Relaxed structures from a DFT study of an adlayer of atomic Ru on Ru(10-11)

They can include metastable forms and reference structures, such as a clean host or a free molecule. Learned potentials proposed many of the starting structures, and made any amorphous part.

A slab (Ru67), relaxed in rev-vdW-DF2 with the first 28 atoms held:
67
Lattice="9.7555 0 0 -4.8777 9.4871 0 0 0 22.5" pbc="T T F"
Ru 3.493 0 6
Ru 8.371 1.355 6
Ru 3.493 2.711 6
Ru -1.385 4.066 6
Ru 3.493 5.421 6
Ru -1.385 6.777 6
Ru 3.493 8.132 6
Ru 0.866 0 6.343
Ru 5.743 1.355 6.343
Ru 0.866 2.711 6.343
Ru 5.744 4.066 6.343
Ru 0.866 5.421 6.343
Ru 5.744 6.777 6.343
Ru 0.866 8.132 6.343
Ru 7.241 0 8.058
Ru 2.363 1.355 8.058
Ru 7.241 2.711 8.058
Ru 2.363 4.066 8.058
Ru -2.515 5.421 8.058
Ru 2.363 6.777 8.058
Ru -2.515 8.132 8.058
Ru 4.614 0 8.401
Ru -0.264 1.355 8.401
Ru 4.614 2.711 8.401
Ru -0.264 4.066 8.401
Ru 4.614 5.421 8.401
Ru -0.264 6.777 8.401
Ru 4.614 8.132 8.401
Ru 1.228 0.002 10.116
Ru 6.12 1.36 10.112
Ru 1.214 2.71 10.105
Ru 6.129 4.068 10.123
Ru 1.216 5.427 10.105
Ru 6.117 6.776 10.112
Ru 1.232 8.133 10.113
Ru 3.477 1.367 10.471
Ru -1.39 2.714 10.463
Ru 3.46 4.069 10.488
Ru -1.386 5.426 10.464
Ru 3.477 6.772 10.469
Ru -1.397 8.143 10.473
Ru 3.479 9.482 10.473
Ru 4.983 0.001 12.185
Ru 0.1 1.372 12.214
Ru 4.975 2.716 12.18
Ru 0.107 4.07 12.225
Ru 4.972 5.428 12.178
Ru 0.096 6.778 12.215
Ru 4.983 8.139 12.186
Ru 7.228 1.363 12.524
Ru 2.33 2.706 12.531
Ru 7.248 4.067 12.533
Ru 2.328 5.428 12.531
Ru -2.528 6.773 12.521
Ru 2.346 8.14 12.525
Ru -2.536 9.483 12.528
Ru -1.04 2.698 14.126
Ru 3.895 4.073 14.149
Ru -1.041 5.438 14.124
Ru 3.861 9.456 14.148
Ru 3.88 1.384 14.165
Ru 3.868 6.753 14.167
Ru -1.02 8.172 14.152
Ru 6.086 2.705 14.441
Ru 6.086 5.436 14.44
Ru 6.101 0.014 14.465
Ru -3.653 8.112 14.465

A slab (Ru67), relaxed in rev-vdW-DF2 with the first 28 atoms held:
67
Lattice="9.7555 0 0 -4.8777 9.4871 0 0 0 22.5" pbc="T T F"
Ru 3.493 0 6
Ru 8.371 1.355 6
Ru 3.493 2.711 6
Ru -1.385 4.066 6
Ru 3.493 5.421 6
Ru -1.385 6.777 6
Ru 3.493 8.132 6
Ru 0.866 0 6.343
Ru 5.743 1.355 6.343
Ru 0.866 2.711 6.343
Ru 5.744 4.066 6.343
Ru 0.866 5.421 6.343
Ru 5.744 6.777 6.343
Ru 0.866 8.132 6.343
Ru 7.241 0 8.058
Ru 2.363 1.355 8.058
Ru 7.241 2.711 8.058
Ru 2.363 4.066 8.058
Ru -2.515 5.421 8.058
Ru 2.363 6.777 8.058
Ru -2.515 8.132 8.058
Ru 4.614 0 8.401
Ru -0.264 1.355 8.401
Ru 4.614 2.711 8.401
Ru -0.264 4.066 8.401
Ru 4.614 5.421 8.401
Ru -0.264 6.777 8.401
Ru 4.614 8.132 8.401
Ru 1.238 0.001 10.11
Ru 6.117 1.359 10.11
Ru 1.234 2.712 10.113
Ru 6.115 4.072 10.111
Ru 1.221 5.425 10.105
Ru 6.113 6.777 10.112
Ru 1.236 8.135 10.114
Ru 3.488 1.369 10.463
Ru -1.396 2.733 10.469
Ru 3.472 4.089 10.484
Ru -1.395 5.426 10.48
Ru 3.472 6.76 10.484
Ru -1.394 8.116 10.468
Ru 3.487 9.482 10.463
Ru 0.102 1.372 12.171
Ru 4.971 2.721 12.184
Ru 0.104 4.088 12.247
Ru 0.101 6.765 12.247
Ru 4.968 8.128 12.185
Ru 0.098 9.482 12.171
Ru 4.981 5.429 12.252
Ru 7.221 1.365 12.521
Ru 2.333 2.72 12.529
Ru 7.223 4.055 12.517
Ru 2.347 5.425 12.526
Ru -2.532 6.793 12.516
Ru 2.331 8.132 12.528
Ru -2.538 9.484 12.521
Ru 3.889 4.046 14.123
Ru -1.102 5.427 14.079
Ru 3.866 6.809 14.123
Ru 3.807 1.377 14.188
Ru -1.021 2.688 14.154
Ru -1.027 8.162 14.153
Ru 3.805 9.475 14.19
Ru 6.076 0.05 14.459
Ru 1.197 1.307 14.46
Ru 6.094 2.659 14.454
Ru -3.661 8.194 14.453

A slab (Ru67), relaxed in rev-vdW-DF2 with the first 28 atoms held:
67
Lattice="9.7555 0 0 -4.8777 9.4871 0 0 0 22.5" pbc="T T F"
Ru 3.493 0 6
Ru 8.371 1.355 6
Ru 3.493 2.711 6
Ru -1.385 4.066 6
Ru 3.493 5.421 6
Ru -1.385 6.777 6
Ru 3.493 8.132 6
Ru 0.866 0 6.343
Ru 5.743 1.355 6.343
Ru 0.866 2.711 6.343
Ru 5.744 4.066 6.343
Ru 0.866 5.421 6.343
Ru 5.744 6.777 6.343
Ru 0.866 8.132 6.343
Ru 7.241 0 8.058
Ru 2.363 1.355 8.058
Ru 7.241 2.711 8.058
Ru 2.363 4.066 8.058
Ru -2.515 5.421 8.058
Ru 2.363 6.777 8.058
Ru -2.515 8.132 8.058
Ru 4.614 0 8.401
Ru -0.264 1.355 8.401
Ru 4.614 2.711 8.401
Ru -0.264 4.066 8.401
Ru 4.614 5.421 8.401
Ru -0.264 6.777 8.401
Ru 4.614 8.132 8.401
Ru 1.228 0.003 10.114
Ru 6.119 1.361 10.111
Ru 1.224 2.708 10.107
Ru 6.121 4.066 10.119
Ru 1.24 5.431 10.114
Ru 6.103 6.78 10.107
Ru 1.237 8.131 10.109
Ru 3.478 1.346 10.468
Ru -1.387 2.711 10.457
Ru 3.474 4.071 10.479
Ru -1.394 5.44 10.47
Ru 3.483 6.788 10.464
Ru -1.408 8.137 10.483
Ru 3.482 9.478 10.482
Ru 0.096 1.341 12.211
Ru 4.969 2.716 12.18
Ru 0.107 4.074 12.165
Ru 4.984 5.428 12.183
Ru 0.093 6.805 12.224
Ru 4.983 8.133 12.245
Ru 0.107 9.486 12.179
Ru 2.345 0.002 12.544
Ru 7.223 1.366 12.518
Ru 2.327 2.706 12.524
Ru 7.247 4.059 12.544
Ru 2.338 5.443 12.547
Ru -2.539 6.768 12.511
Ru 2.355 8.133 12.518
Ru 8.674 -0.001 14.125
Ru -0.99 8.156 14.127
Ru 3.885 1.383 14.169
Ru -0.966 2.694 14.157
Ru 3.797 4.048 14.167
Ru -1.008 5.459 14.154
Ru 3.9 6.746 14.151
Ru 6.094 0.031 14.446
Ru 6.087 2.738 14.44
Ru 1.159 4.052 14.447
Ru 6.101 5.383 14.458

A slab (Ru70), relaxed in rev-vdW-DF2 with the first 28 atoms held:
70
Lattice="9.7555 0 0 -4.8777 9.4871 0 0 0 22.5" pbc="T T F"
Ru 3.493 0 6
Ru 8.371 1.355 6
Ru 3.493 2.711 6
Ru -1.385 4.066 6
Ru 3.493 5.421 6
Ru -1.385 6.777 6
Ru 3.493 8.132 6
Ru 0.866 0 6.343
Ru 5.743 1.355 6.343
Ru 0.866 2.711 6.343
Ru 5.744 4.066 6.343
Ru 0.866 5.421 6.343
Ru 5.744 6.777 6.343
Ru 0.866 8.132 6.343
Ru 7.241 0 8.058
Ru 2.363 1.355 8.058
Ru 7.241 2.711 8.058
Ru 2.363 4.066 8.058
Ru -2.515 5.421 8.058
Ru 2.363 6.777 8.058
Ru -2.515 8.132 8.058
Ru 4.614 0 8.401
Ru -0.264 1.355 8.401
Ru 4.614 2.711 8.401
Ru -0.264 4.066 8.401
Ru 4.614 5.421 8.401
Ru -0.264 6.777 8.401
Ru 4.614 8.132 8.401
Ru 1.232 0.002 10.116
Ru 6.11 1.357 10.116
Ru 1.232 2.712 10.116
Ru 6.11 4.068 10.116
Ru 1.232 5.423 10.116
Ru 6.11 6.778 10.116
Ru 1.232 8.134 10.116
Ru 8.362 0.003 10.457
Ru 3.484 1.358 10.457
Ru -1.394 2.713 10.457
Ru 3.484 4.069 10.457
Ru -1.393 5.424 10.457
Ru 3.485 6.779 10.457
Ru -1.393 8.135 10.457
Ru 4.97 0.006 12.204
Ru 0.092 1.362 12.204
Ru 4.97 2.717 12.204
Ru 0.092 4.072 12.204
Ru 4.97 5.428 12.204
Ru 0.092 6.783 12.204
Ru 4.97 8.138 12.204
Ru 2.334 0.008 12.537
Ru 7.211 1.363 12.536
Ru 2.334 2.719 12.536
Ru 7.211 4.074 12.536
Ru 2.333 5.429 12.536
Ru -2.544 6.785 12.536
Ru 2.334 8.14 12.536
Ru 8.746 0.006 14.198
Ru 3.867 1.361 14.199
Ru -1.01 2.716 14.199
Ru 3.868 4.071 14.198
Ru -1.01 5.427 14.198
Ru 3.866 6.782 14.198
Ru -1.01 8.137 14.198
Ru 6.085 0.002 14.485
Ru 1.208 1.358 14.485
Ru 6.086 2.712 14.485
Ru 1.208 4.068 14.484
Ru 6.085 5.424 14.485
Ru 1.209 6.779 14.485
Ru -3.67 8.133 14.485

A slab (Ru70), relaxed in rev-vdW-DF2 with the first 28 atoms held:
70
Lattice="9.7555 0 0 -4.8777 9.4871 0 0 0 22.5" pbc="T T F"
Ru 3.493 0 6
Ru 8.371 1.355 6
Ru 3.493 2.711 6
Ru -1.385 4.066 6
Ru 3.493 5.421 6
Ru -1.385 6.777 6
Ru 3.493 8.132 6
Ru 0.866 0 6.343
Ru 5.743 1.355 6.343
Ru 0.866 2.711 6.343
Ru 5.744 4.066 6.343
Ru 0.866 5.421 6.343
Ru 5.744 6.777 6.343
Ru 0.866 8.132 6.343
Ru 7.241 0 8.058
Ru 2.363 1.355 8.058
Ru 7.241 2.711 8.058
Ru 2.363 4.066 8.058
Ru -2.515 5.421 8.058
Ru 2.363 6.777 8.058
Ru -2.515 8.132 8.058
Ru 4.614 0 8.401
Ru -0.264 1.355 8.401
Ru 4.614 2.711 8.401
Ru -0.264 4.066 8.401
Ru 4.614 5.421 8.401
Ru -0.264 6.777 8.401
Ru 4.614 8.132 8.401
Ru 1.213 0.003 10.116
Ru 6.091 1.358 10.116
Ru 1.213 2.714 10.116
Ru 6.091 4.069 10.116
Ru 1.213 5.424 10.116
Ru 6.091 6.779 10.116
Ru 1.213 8.135 10.116
Ru 8.357 0.002 10.477
Ru 3.48 1.358 10.477
Ru 8.357 2.713 10.477
Ru 3.48 4.068 10.477
Ru -1.398 5.424 10.477
Ru 3.48 6.779 10.477
Ru -1.398 8.134 10.477
Ru 0.174 1.354 12.293
Ru 5.051 2.709 12.293
Ru 0.174 4.064 12.293
Ru 5.051 5.419 12.293
Ru 0.174 6.775 12.293
Ru 5.051 8.13 12.293
Ru 0.174 9.485 12.293
Ru 2.422 0.006 12.473
Ru 7.3 1.361 12.473
Ru 2.422 2.717 12.473
Ru 7.3 4.072 12.473
Ru 2.422 5.427 12.473
Ru -2.456 6.782 12.473
Ru 2.422 8.138 12.473
Ru 0.884 0.001 14.435
Ru 5.761 1.357 14.435
Ru 0.883 2.713 14.435
Ru 5.761 4.068 14.435
Ru 0.883 5.423 14.434
Ru 5.761 6.778 14.435
Ru 0.885 8.134 14.435
Ru 8.442 1.353 14.559
Ru 3.564 2.709 14.558
Ru -1.314 4.064 14.559
Ru 3.564 5.419 14.559
Ru -1.313 6.776 14.559
Ru 3.565 8.13 14.559
Ru -1.313 9.484 14.559
